Relaxed structures from a DFT study of the etch step (*N)2(*NH)Ge(NH2) + HF(g) → (*N)2(*NH)GeF + NH3(g) (HF replacing NH2; Ge in place of the reacting Si atom) on β-Si3N4(0001) with 6.0 NH2 and 6.0 NH per nm²

They can include metastable forms, forms that only their symmetry keeps from distorting, and reference structures, such as a clean host or a free molecule. Many lattices were held, and may come from another functional. Learned potentials proposed many of the starting structures, and made any amorphous part.

A slab (1 F, 1 Ge, 46 H, 69 N and 44 Si atoms), relaxed in r2SCAN+rVV10 with the first 60 atoms held:
161
Lattice="13.1581 0 0 -6.5791 11.3953 0 0 0 25" pbc="T T F"
H 10.907 0.976 6
H 6.859 1.361 6
H 1.971 1.461 6
H 4.328 4.775 6
H 0.28 5.159 6
H 8.55 5.26 6
H -2.251 8.573 6
H 6.859 8.958 6
H 1.971 9.058 6
H 4.546 1.866 6.36
H -0.657 2.727 6.36
H 9.269 3.005 6.359
H -2.033 5.664 6.36
H 5.922 6.525 6.36
H 2.689 6.803 6.359
H 4.546 9.463 6.36
H -0.657 10.323 6.36
H -3.89 10.602 6.359
N 8.772 0 7.197
Si 10.487 0.212 7.197
Si 7.731 1.379 7.197
Si 1.52 2.207 7.197
N -0.203 2.392 7.197
N 4.609 2.426 7.197
N 8.752 2.779 7.197
N 2.193 3.798 7.197
Si 3.908 4.011 7.197
Si 1.152 5.177 7.197
Si 8.099 6.006 7.197
N -1.97 6.225 7.197
N 6.376 6.191 7.197
N 2.173 6.577 7.197
N -4.386 7.597 7.197
Si -2.672 7.809 7.197
Si 7.731 8.975 7.197
Si 1.52 9.804 7.197
N -0.203 9.989 7.197
N 4.609 10.023 7.197
N -4.406 10.375 7.197
N 4.386 0 8.649
N 10.985 1.02 8.649
N 1.97 1.372 8.649
N 6.783 1.406 8.649
Si 5.059 1.591 8.649
Si -1.152 2.42 8.649
Si 9.251 3.586 8.649
N -2.193 3.799 8.649
N 4.406 4.818 8.649
N 0.203 5.205 8.649
N 8.549 5.171 8.649
Si -1.52 5.389 8.649
Si 5.427 6.218 8.649
Si 2.672 7.384 8.649
N 4.386 7.597 8.649
N -2.173 8.617 8.649
N 1.97 8.969 8.649
N 6.782 9.003 8.649
Si 5.059 9.188 8.649
Si -1.152 10.017 8.649
Si -3.908 11.183 8.649
Si 10.486 0.197 10.094
Si 7.742 1.383 10.095
Si 1.511 2.196 10.133
N -0.219 2.386 10.092
N 4.618 2.417 10.098
N 8.754 2.791 10.093
N 2.191 3.792 10.134
Si 3.905 4.008 10.102
Si 1.159 5.183 10.109
Si 8.086 6.008 10.098
N -1.955 6.21 10.099
N 6.365 6.201 10.089
N 2.178 6.59 10.091
N -4.381 7.595 10.132
Si -2.66 7.793 10.1
Si 7.742 8.984 10.096
Si 1.505 9.804 10.097
N -0.221 9.989 10.097
N 4.618 10.013 10.09
N -4.385 10.378 10.09
N 2.19 11.391 10.115
N 10.958 1.003 11.545
Si 5.089 1.596 11.548
Si -1.18 2.397 11.532
Si 9.246 3.605 11.548
N 4.391 4.842 11.535
Si 5.414 6.222 11.543
Si 2.669 7.402 11.547
N 1.957 8.979 11.548
N 6.794 9.016 11.547
Si 5.076 9.192 11.549
Si -3.919 11.196 11.55
N 1.959 1.358 11.58
N 6.807 1.387 11.555
N 10.96 3.798 11.635
N 0.228 5.213 11.571
N 8.526 5.173 11.553
Si -1.488 5.378 11.56
N 4.386 7.611 11.644
N -2.166 8.597 11.556
Si -1.161 10.003 11.557
N 4.39 0.002 11.684
N -0.245 2.366 12.937
N 4.674 2.533 12.909
N 8.752 2.732 12.938
N -2.018 6.239 12.941
N 6.42 6.226 12.926
N 2.161 6.554 12.932
N -0.148 10.004 12.938
N 4.579 10.057 12.937
N -4.394 10.298 12.935
Si 10.488 0.23 13.021
Si 7.75 1.355 13.004
Si 3.942 4.07 13.022
Si 8.11 6.006 13.011
Si -2.682 7.808 13.008
Si 7.714 8.949 13.009
Si 1.549 9.794 13.016
Si 1.156 5.178 13.057
N 2.256 3.858 13.207
N 8.771 7.592 13.178
N 2.2 11.383 13.175
Ge 1.521 2.198 13.257
H 9.521 2.672 13.61
H -2.463 5.608 13.609
H 2.888 6.567 13.644
H 6.077 6.9 13.611
H 4.173 9.421 13.623
H -3.597 10.128 13.552
H -0.665 2.892 13.692
H -0.536 10.605 13.659
H 5.066 2.142 13.756
H 3.606 0.72 13.903
N 2.797 1.092 14.396
N 8.676 5.179 14.421
N -2.242 8.726 14.419
N 6.719 8.88 14.421
N 2.097 8.974 14.433
N 10.887 1.112 14.454
N 6.781 1.368 14.47
H 8.408 4.213 14.542
N 4.411 4.877 14.459
N 0.274 5.178 14.518
H -0.594 5.68 14.606
H 1.747 8.042 14.614
H -1.246 8.843 14.561
H 6.065 9.639 14.559
H 11.857 1.286 14.69
H 5.345 5.196 14.651
H 2.253 0.341 14.81
H 6.638 2.292 14.868
H 3.075 1.744 15.123
F 0.916 2.33 15.121
H 0.338 4.347 15.095
H 7.194 0.785 15.189
H 10.365 0.815 15.268
H 3.788 4.865 15.251
H 8.602 5.704 15.282
H -2.673 8.364 15.261
H 7.227 8.675 15.272
H 2.121 9.534 15.274

A slab (1 F, 1 Ge, 46 H, 69 N and 44 Si atoms), relaxed in r2SCAN+rVV10 with the first 60 atoms held:
161
Lattice="13.1581 0 0 -6.5791 11.3953 0 0 0 25" pbc="T T F"
H 10.907 0.976 6
H 6.859 1.361 6
H 1.971 1.461 6
H 4.328 4.775 6
H 0.28 5.159 6
H 8.55 5.26 6
H -2.251 8.573 6
H 6.859 8.958 6
H 1.971 9.058 6
H 4.546 1.866 6.36
H -0.657 2.727 6.36
H 9.269 3.005 6.359
H -2.033 5.664 6.36
H 5.922 6.525 6.36
H 2.689 6.803 6.359
H 4.546 9.463 6.36
H -0.657 10.323 6.36
H -3.89 10.602 6.359
N 8.772 0 7.197
Si 10.487 0.212 7.197
Si 7.731 1.379 7.197
Si 1.52 2.207 7.197
N -0.203 2.392 7.197
N 4.609 2.426 7.197
N 8.752 2.779 7.197
N 2.193 3.798 7.197
Si 3.908 4.011 7.197
Si 1.152 5.177 7.197
Si 8.099 6.006 7.197
N -1.97 6.225 7.197
N 6.376 6.191 7.197
N 2.173 6.577 7.197
N -4.386 7.597 7.197
Si -2.672 7.809 7.197
Si 7.731 8.975 7.197
Si 1.52 9.804 7.197
N -0.203 9.989 7.197
N 4.609 10.023 7.197
N -4.406 10.375 7.197
N 4.386 0 8.649
N 10.985 1.02 8.649
N 1.97 1.372 8.649
N 6.783 1.406 8.649
Si 5.059 1.591 8.649
Si -1.152 2.42 8.649
Si 9.251 3.586 8.649
N -2.193 3.799 8.649
N 4.406 4.818 8.649
N 0.203 5.205 8.649
N 8.549 5.171 8.649
Si -1.52 5.389 8.649
Si 5.427 6.218 8.649
Si 2.672 7.384 8.649
N 4.386 7.597 8.649
N -2.173 8.617 8.649
N 1.97 8.969 8.649
N 6.782 9.003 8.649
Si 5.059 9.188 8.649
Si -1.152 10.017 8.649
Si -3.908 11.183 8.649
N 8.769 0.004 10.128
Si 10.489 0.201 10.101
Si 7.736 1.394 10.102
Si 1.505 2.214 10.084
N -0.222 2.397 10.105
N 4.615 2.416 10.094
N 8.758 2.795 10.096
N 2.191 3.802 10.142
Si 3.916 4.004 10.107
Si 1.157 5.195 10.109
Si 8.086 6.006 10.1
N -1.956 6.213 10.095
N 6.362 6.194 10.089
N 2.18 6.595 10.099
N -4.384 7.592 10.129
Si -2.664 7.797 10.102
Si 7.738 8.978 10.099
Si 1.506 9.808 10.1
N -0.218 9.987 10.093
N 4.617 10.014 10.092
N -4.387 10.369 10.085
N 1.979 1.344 11.489
Si -3.899 11.17 11.543
N 10.978 1.005 11.557
N 6.787 1.422 11.555
Si 5.065 1.582 11.551
Si -1.178 2.407 11.565
Si 9.243 3.608 11.557
N -2.195 3.804 11.65
N 4.42 4.81 11.558
N 0.221 5.223 11.571
N 8.53 5.179 11.556
Si -1.504 5.392 11.561
Si 5.421 6.219 11.55
Si 2.673 7.413 11.557
N 4.389 7.607 11.641
N -2.169 8.601 11.554
N 1.954 8.982 11.555
N 6.797 9.014 11.55
Si 5.079 9.193 11.554
Si -1.159 9.999 11.556
N -2.186 11.387 11.647
N 4.524 2.452 12.92
N 8.748 2.73 12.935
N 6.429 6.247 12.926
N -2.026 6.259 12.936
N -0.157 10.007 12.938
N 4.564 10.06 12.933
N -4.437 10.35 12.93
Si 10.466 0.23 13.025
Si 7.717 1.369 13.014
Ge 1.554 2.226 13.01
N -0.234 2.392 13.003
Si 3.935 4.057 13.044
Si 1.144 5.21 13.043
Si 8.119 6.024 13.014
N 2.181 6.56 12.952
Si -2.684 7.839 13.024
Si 7.719 8.976 13.022
Si 1.536 9.807 13.021
N 8.758 0.005 13.177
N 2.227 3.881 13.239
N -4.387 7.613 13.179
H 9.502 2.678 13.622
H -0.516 3.144 13.636
H -2.451 5.628 13.617
H 2.935 6.51 13.639
H 6.091 6.931 13.606
H 4.174 9.424 13.629
H -0.523 10.652 13.638
H 4.332 1.843 13.708
H -3.803 10.458 13.716
N 10.871 1.12 14.448
F 2.066 1.341 14.449
N 6.72 1.343 14.438
N 0.129 5.109 14.433
N 8.674 5.184 14.419
N -2.231 8.72 14.438
N 6.717 8.894 14.427
N 2.1 8.994 14.437
H 8.362 4.23 14.539
N 4.427 4.911 14.451
H 5.407 5.165 14.477
H 11.845 1.338 14.605
H 6.179 2.182 14.615
H -0.569 5.827 14.57
H 1.797 8.043 14.594
H -1.244 8.874 14.59
H 6.091 9.674 14.58
H 10.425 0.777 15.289
H 7.259 1.107 15.265
H 4.184 4.388 15.291
H 0.62 4.887 15.289
H 8.591 5.709 15.28
H -2.688 8.399 15.282
H 7.229 8.676 15.273
H 2.056 9.545 15.284
H 3.173 2.039 16.023
H 4.685 1.554 16.338
N 4.038 2.325 16.477
H 3.852 2.367 17.474

A slab (1 F, 1 Ge, 46 H, 69 N and 44 Si atoms), relaxed in r2SCAN+rVV10 with the first 60 atoms held:
161
Lattice="13.1581 0 0 -6.5791 11.3953 0 0 0 25" pbc="T T F"
H 10.907 0.976 6
H 6.859 1.361 6
H 1.971 1.461 6
H 4.328 4.775 6
H 0.28 5.159 6
H 8.55 5.26 6
H -2.251 8.573 6
H 6.859 8.958 6
H 1.971 9.058 6
H 4.546 1.866 6.36
H -0.657 2.727 6.36
H 9.269 3.005 6.359
H -2.033 5.664 6.36
H 5.922 6.525 6.36
H 2.689 6.803 6.359
H 4.546 9.463 6.36
H -0.657 10.323 6.36
H -3.89 10.602 6.359
N 8.772 0 7.197
Si 10.487 0.212 7.197
Si 7.731 1.379 7.197
Si 1.52 2.207 7.197
N -0.203 2.392 7.197
N 4.609 2.426 7.197
N 8.752 2.779 7.197
N 2.193 3.798 7.197
Si 3.908 4.011 7.197
Si 1.152 5.177 7.197
Si 8.099 6.006 7.197
N -1.97 6.225 7.197
N 6.376 6.191 7.197
N 2.173 6.577 7.197
N -4.386 7.597 7.197
Si -2.672 7.809 7.197
Si 7.731 8.975 7.197
Si 1.52 9.804 7.197
N -0.203 9.989 7.197
N 4.609 10.023 7.197
N -4.406 10.375 7.197
N 4.386 0 8.649
N 10.985 1.02 8.649
N 1.97 1.372 8.649
N 6.783 1.406 8.649
Si 5.059 1.591 8.649
Si -1.152 2.42 8.649
Si 9.251 3.586 8.649
N -2.193 3.799 8.649
N 4.406 4.818 8.649
N 0.203 5.205 8.649
N 8.549 5.171 8.649
Si -1.52 5.389 8.649
Si 5.427 6.218 8.649
Si 2.672 7.384 8.649
N 4.386 7.597 8.649
N -2.173 8.617 8.649
N 1.97 8.969 8.649
N 6.782 9.003 8.649
Si 5.059 9.188 8.649
Si -1.152 10.017 8.649
Si -3.908 11.183 8.649
N 8.77 0.003 10.122
Si 10.489 0.202 10.101
Si 7.738 1.391 10.099
Si 1.503 2.208 10.093
N -0.222 2.394 10.102
N 4.614 2.415 10.095
N 8.754 2.796 10.094
N 2.191 3.797 10.142
Si 3.911 4.004 10.106
Si 1.157 5.191 10.113
Si 8.084 6.006 10.1
N -1.956 6.212 10.096
N 6.361 6.196 10.092
N 2.182 6.592 10.095
N -4.385 7.593 10.131
Si -2.664 7.794 10.1
Si 7.739 8.981 10.099
Si 1.509 9.808 10.098
N -0.215 9.985 10.091
N 4.619 10.015 10.093
N -4.382 10.369 10.086
N 1.969 1.335 11.505
Si 5.073 1.582 11.546
N 1.96 8.984 11.55
Si -3.892 11.173 11.542
N 10.971 1.007 11.555
N 6.792 1.413 11.553
Si -1.182 2.409 11.557
Si 9.239 3.609 11.554
N 10.957 3.805 11.643
N 4.412 4.813 11.554
N 0.223 5.221 11.574
N 8.526 5.18 11.556
Si -1.496 5.386 11.561
Si 5.417 6.217 11.553
Si 2.671 7.411 11.551
N 4.39 7.609 11.646
N -2.168 8.599 11.554
N 6.8 9.032 11.557
Si 5.078 9.197 11.558
Si -1.152 9.995 11.552
N -2.179 11.385 11.648
N 4.55 2.466 12.915
N 8.741 2.735 12.937
N -2.026 6.249 12.937
N 6.425 6.234 12.932
N 2.165 6.562 12.937
N -0.152 10.003 12.936
N 4.57 10.065 12.94
Si 10.476 0.24 13.033
Si 7.726 1.364 13.009
N -0.234 2.387 12.973
Si 3.925 4.057 13.039
Si 8.116 6.02 13.017
Si -2.68 7.822 13.015
Si 7.725 8.971 13.022
Si 1.544 9.803 13.019
N -4.388 10.334 12.952
Ge 1.554 2.203 13.057
Si 1.139 5.205 13.067
N 8.765 0 13.174
N 2.228 3.875 13.236
N -4.385 7.61 13.18
H 9.505 2.67 13.612
H -2.463 5.617 13.61
H 6.08 6.907 13.617
H 4.167 9.429 13.63
H -3.599 10.221 13.594
H -0.525 10.64 13.637
H -0.584 3.02 13.686
H 2.891 6.57 13.651
H 4.613 1.902 13.753
N 6.731 1.343 14.442
N 8.683 5.191 14.42
N -2.236 8.73 14.423
N 6.727 8.91 14.429
N 2.098 8.985 14.435
H 1.742 0.327 14.538
N 10.844 1.131 14.458
N 4.413 4.892 14.452
N 0.222 5.203 14.501
H 8.408 4.227 14.551
H 5.37 5.158 14.618
H -0.608 5.764 14.596
H 1.747 8.054 14.618
H -1.246 8.879 14.567
H 6.062 9.659 14.566
N 1.861 1.33 14.684
H 11.778 1.401 14.732
H 6.342 2.239 14.712
H 2.8 1.484 15.037
H 7.223 0.948 15.235
H 0.294 4.458 15.182
H 10.292 0.881 15.267
H 3.86 4.778 15.288
H 8.64 5.716 15.283
H -2.673 8.392 15.272
H 7.223 8.696 15.285
H 2.095 9.549 15.275
H 0.85 1.961 15.548
F 0.108 2.477 16.029

A slab (1 F, 1 Ge, 46 H, 69 N and 44 Si atoms), relaxed in r2SCAN+rVV10 with the first 60 atoms held:
161
Lattice="13.1581 0 0 -6.5791 11.3953 0 0 0 25" pbc="T T F"
H 10.907 0.976 6
H 6.859 1.361 6
H 1.971 1.461 6
H 4.328 4.775 6
H 0.28 5.159 6
H 8.55 5.26 6
H -2.251 8.573 6
H 6.859 8.958 6
H 1.971 9.058 6
H 4.546 1.866 6.36
H -0.657 2.727 6.36
H 9.269 3.005 6.359
H -2.033 5.664 6.36
H 5.922 6.525 6.36
H 2.689 6.803 6.359
H 4.546 9.463 6.36
H -0.657 10.323 6.36
H -3.89 10.602 6.359
N 8.772 0 7.197
Si 10.487 0.212 7.197
Si 7.731 1.379 7.197
Si 1.52 2.207 7.197
N -0.203 2.392 7.197
N 4.609 2.426 7.197
N 8.752 2.779 7.197
N 2.193 3.798 7.197
Si 3.908 4.011 7.197
Si 1.152 5.177 7.197
Si 8.099 6.006 7.197
N -1.97 6.225 7.197
N 6.376 6.191 7.197
N 2.173 6.577 7.197
N -4.386 7.597 7.197
Si -2.672 7.809 7.197
Si 7.731 8.975 7.197
Si 1.52 9.804 7.197
N -0.203 9.989 7.197
N 4.609 10.023 7.197
N -4.406 10.375 7.197
N 4.386 0 8.649
N 10.985 1.02 8.649
N 1.97 1.372 8.649
N 6.783 1.406 8.649
Si 5.059 1.591 8.649
Si -1.152 2.42 8.649
Si 9.251 3.586 8.649
N -2.193 3.799 8.649
N 4.406 4.818 8.649
N 0.203 5.205 8.649
N 8.549 5.171 8.649
Si -1.52 5.389 8.649
Si 5.427 6.218 8.649
Si 2.672 7.384 8.649
N 4.386 7.597 8.649
N -2.173 8.617 8.649
N 1.97 8.969 8.649
N 6.782 9.003 8.649
Si 5.059 9.188 8.649
Si -1.152 10.017 8.649
Si -3.908 11.183 8.649
N 8.77 0.003 10.124
Si 10.49 0.202 10.102
Si 7.738 1.391 10.1
Si 1.503 2.208 10.093
N -0.222 2.394 10.102
N 4.615 2.416 10.096
N 8.755 2.796 10.095
N 2.191 3.797 10.142
Si 3.911 4.004 10.105
Si 1.157 5.191 10.112
Si 8.084 6.006 10.1
N -1.955 6.212 10.096
N 6.36 6.195 10.092
N 2.182 6.592 10.096
N 8.773 7.593 10.133
Si -2.664 7.794 10.099
Si 7.739 8.981 10.099
Si 1.51 9.808 10.098
N -0.215 9.985 10.091
N 4.619 10.014 10.093
N -4.383 10.369 10.085
N 1.97 1.335 11.504
Si 5.073 1.582 11.547
Si -3.891 11.173 11.541
N 10.972 1.007 11.555
N 6.793 1.412 11.554
Si -1.181 2.41 11.558
Si 9.241 3.609 11.554
N 10.958 3.806 11.644
N 4.41 4.814 11.554
N 0.224 5.221 11.573
N 8.527 5.18 11.556
Si -1.496 5.387 11.561
Si 5.417 6.217 11.553
Si 2.67 7.41 11.552
N 4.39 7.608 11.647
N -2.169 8.6 11.553
N 1.96 8.984 11.55
N 6.799 9.03 11.556
Si 5.077 9.196 11.558
Si -1.152 9.995 11.551
N -2.178 11.384 11.648
N 4.55 2.465 12.915
N 8.742 2.736 12.938
N 6.425 6.231 12.932
N -2.022 6.253 12.937
N 2.163 6.561 12.939
N -0.151 10.002 12.936
N 4.57 10.065 12.94
N -4.389 10.332 12.949
Si 10.477 0.24 13.033
Si 7.728 1.365 13.009
N -0.233 2.389 12.974
Si 3.926 4.056 13.038
Si 8.117 6.018 13.016
Si -2.681 7.824 13.015
Si 7.724 8.97 13.021
Si 1.545 9.803 13.019
Ge 1.556 2.2 13.058
Si 1.138 5.201 13.065
N 8.765 0 13.173
N 2.229 3.873 13.238
N -4.386 7.609 13.178
H 9.509 2.669 13.612
H -2.454 5.621 13.613
H 2.892 6.564 13.65
H 6.081 6.906 13.616
H 4.17 9.429 13.631
H -3.602 10.222 13.593
H -0.528 10.633 13.64
H -0.573 3.042 13.676
H 4.65 1.914 13.758
N 6.734 1.349 14.444
N 8.685 5.192 14.421
N -2.243 8.736 14.422
N 6.728 8.908 14.428
N 2.102 8.987 14.434
H 1.715 0.319 14.527
N 10.845 1.135 14.455
N 4.414 4.893 14.451
N 0.205 5.177 14.487
H 8.417 4.228 14.553
H 5.373 5.154 14.615
H -0.603 5.762 14.616
H 1.754 8.055 14.617
H -1.253 8.881 14.573
H 6.065 9.658 14.572
N 1.863 1.317 14.679
H 11.781 1.407 14.722
H 6.373 2.253 14.727
H 2.815 1.436 15.01
H 7.214 0.93 15.232
H 0.325 4.468 15.198
H 10.297 0.886 15.268
H 3.872 4.755 15.291
H 8.639 5.719 15.283
H -2.689 8.405 15.269
H 7.221 8.683 15.283
H 2.116 9.549 15.275
H 0.868 1.959 15.564
F 0.134 2.471 16.055
